Relaxed structures: Fm-3m Pt(111) on P42/nmc HfO2(101)

7 cells of Pt(111) on 2 of HfO2(101), with [12-3] along [010]; the film is strained by −1.7% and −3.2% in the plane and +3.5% along its normal. The learned potential PET-MAD placed the film on the substrate, for up to three pairs of terminations. DFT then relaxed up to 6 Å on each side of the interface, with the rest of the substrate held and the rest of the film rigid, and the same atoms of each slab alone.

The interface (Hf28O56Pt42), relaxed in r2SCAN+rVV10:
126
Lattice="-7.1284 0 0 -3.5642 -6.265 0 0 0 48" pbc="T T F"
O -5.362 -0.582 7.343
O -1.798 -0.582 7.343
O -7.128 -4.027 7.546
O -3.564 -4.027 7.546
Hf -8.917 -4.963 8.177
Hf -5.352 -4.963 8.177
Hf -7.116 -1.741 8.273
Hf -3.552 -1.741 8.273
O -5.343 -2.621 8.858
O -1.778 -2.621 8.858
O -7.134 -6.151 9.102
O -3.57 -6.151 9.102
O -8.915 -4.756 10.244
O -5.35 -4.756 10.244
O -7.126 -2.003 10.507
O -3.562 -2.003 10.507
Hf -7.127 -5.988 11.147
Hf -3.563 -5.988 11.147
Hf -5.347 -2.885 11.103
Hf -1.783 -2.885 11.103
O -5.346 -0.586 11.73
O -1.782 -0.586 11.73
O -7.128 -4.116 11.997
O -3.564 -4.116 11.997
O -5.346 -2.7 13.187
O -1.782 -2.7 13.187
O -7.129 -6.243 13.471
O -3.564 -6.243 13.471
Hf -7.128 -3.965 14.062
Hf -3.564 -3.965 14.062
Hf -5.346 -0.832 14.062
Hf -1.782 -0.832 14.062
O -8.911 -4.819 14.653
O -5.346 -4.819 14.653
O -7.128 -2.097 14.937
O -3.564 -2.097 14.937
O -5.346 -0.672 16.118
O -1.782 -0.672 16.118
O -7.128 -4.215 16.402
O -3.564 -4.215 16.402
Hf -8.911 -5.069 16.993
Hf -5.346 -5.069 16.993
Hf -7.129 -1.937 16.993
Hf -3.564 -1.937 16.993
O -5.346 -2.791 17.584
O -1.782 -2.791 17.584
O -7.128 -0.069 17.868
O -3.564 -0.069 17.868
O -8.911 -4.909 19.049
O -5.346 -4.909 19.049
O -7.128 -2.188 19.334
O -3.564 -2.188 19.334
Hf -7.128 -6.174 19.924
Hf -3.564 -6.174 19.924
Hf -5.346 -3.042 19.924
Hf -1.782 -3.042 19.924
O -5.346 -0.763 20.515
O -1.782 -0.763 20.515
O -7.128 -4.306 20.799
O -3.564 -4.306 20.799
O -5.343 -2.878 21.973
O -1.772 -2.871 22.005
O -7.176 -0.17 22.28
O -3.523 -0.18 22.269
Hf -1.787 -1.033 22.838
Hf -7.149 -4.151 22.852
Hf -3.567 -4.173 22.866
Hf -5.346 -0.975 22.905
O -8.911 -5.072 23.192
O -5.371 -4.953 23.578
O -7.045 -2.276 23.762
O -3.62 -2.301 23.763
O -1.779 -0.908 24.875
O -5.263 -0.739 25.016
O -3.443 -4.535 25.176
O -7.298 -4.426 25.213
Hf -5.361 -5.231 25.73
Hf -7.186 -2.189 25.773
Hf -3.598 -2.056 25.769
Hf -8.944 -5.266 26.134
O -5.348 -3.08 26.131
O -1.87 -2.954 26.509
O -7.246 -0.345 26.712
O -3.324 -0.18 26.716
Pt -4.379 -4.389 28.743
Pt -6.422 -6.191 28.768
Pt -8.942 -5.291 28.809
Pt -6.898 -3.511 28.822
Pt -2.318 -2.658 28.753
Pt -7.413 -0.786 28.774
Pt -4.889 -1.74 28.854
Pt -5.421 -5.294 31.128
Pt -1.3 -1.688 31.118
Pt -9.986 -6.173 31.22
Pt -7.949 -4.382 31.248
Pt -3.346 -3.472 31.162
Pt -3.873 -0.803 31.215
Pt -5.904 -2.61 31.253
Pt -6.445 -6.124 33.55
Pt -4.407 -4.345 33.516
Pt -2.376 -2.552 33.537
Pt -9.004 -5.246 33.585
Pt -6.957 -3.448 33.602
Pt -4.917 -1.66 33.593
Pt -7.482 -0.779 33.562
Pt -10.185 -5.936 35.933
Pt -5.602 -5.041 35.933
Pt -8.148 -4.146 35.933
Pt -3.566 -3.251 35.933
Pt -6.112 -2.356 35.933
Pt -1.529 -1.461 35.933
Pt -4.075 -0.566 35.933
Pt -4.581 -6.231 38.267
Pt -7.127 -5.336 38.267
Pt -2.545 -4.441 38.267
Pt -5.09 -3.546 38.267
Pt -7.636 -2.651 38.267
Pt -3.054 -1.756 38.267
Pt -5.6 -0.861 38.267
Pt -8.653 -5.634 40.645
Pt -4.07 -4.739 40.645
Pt -6.616 -3.844 40.645
Pt -2.033 -2.949 40.645
Pt -4.579 -2.054 40.645
Pt -7.125 -1.159 40.645
Pt -2.543 -0.264 40.645

The strained slab of Fm-3m Pt(111) alone (Pt42), relaxed in r2SCAN+rVV10:
42
Lattice="-7.1284 0 0 -3.5642 -6.265 0 0 0 25.6" pbc="T T F"
Pt -8.741 -5.502 6.904
Pt -4.158 -4.607 6.904
Pt -6.704 -3.712 6.904
Pt -2.122 -2.816 6.904
Pt -4.667 -1.922 6.904
Pt -7.213 -1.027 6.904
Pt -2.631 -0.132 6.903
Pt -9.911 -6.242 9.295
Pt -5.328 -5.347 9.295
Pt -7.874 -4.452 9.296
Pt -3.291 -3.556 9.296
Pt -5.837 -2.662 9.296
Pt -1.255 -1.767 9.296
Pt -3.801 -0.872 9.296
Pt -6.418 -6.171 11.649
Pt -8.963 -5.276 11.649
Pt -4.381 -4.381 11.649
Pt -6.927 -3.486 11.649
Pt -2.344 -2.591 11.649
Pt -4.89 -1.696 11.649
Pt -7.436 -0.801 11.649
Pt -10.141 -5.98 14.01
Pt -5.559 -5.085 14.01
Pt -8.105 -4.19 14.01
Pt -3.522 -3.295 14.01
Pt -6.068 -2.4 14.01
Pt -1.485 -1.505 14.01
Pt -4.031 -0.61 14.01
Pt -7.084 -5.38 16.345
Pt -9.63 -4.485 16.345
Pt -5.047 -3.59 16.345
Pt -7.593 -2.695 16.345
Pt -3.01 -1.8 16.345
Pt -5.556 -0.905 16.345
Pt -0.974 -0.01 16.345
Pt -8.609 -5.678 18.722
Pt -4.026 -4.783 18.722
Pt -6.572 -3.888 18.722
Pt -1.99 -2.993 18.722
Pt -4.536 -2.098 18.722
Pt -7.082 -1.203 18.722
Pt -2.499 -0.308 18.722
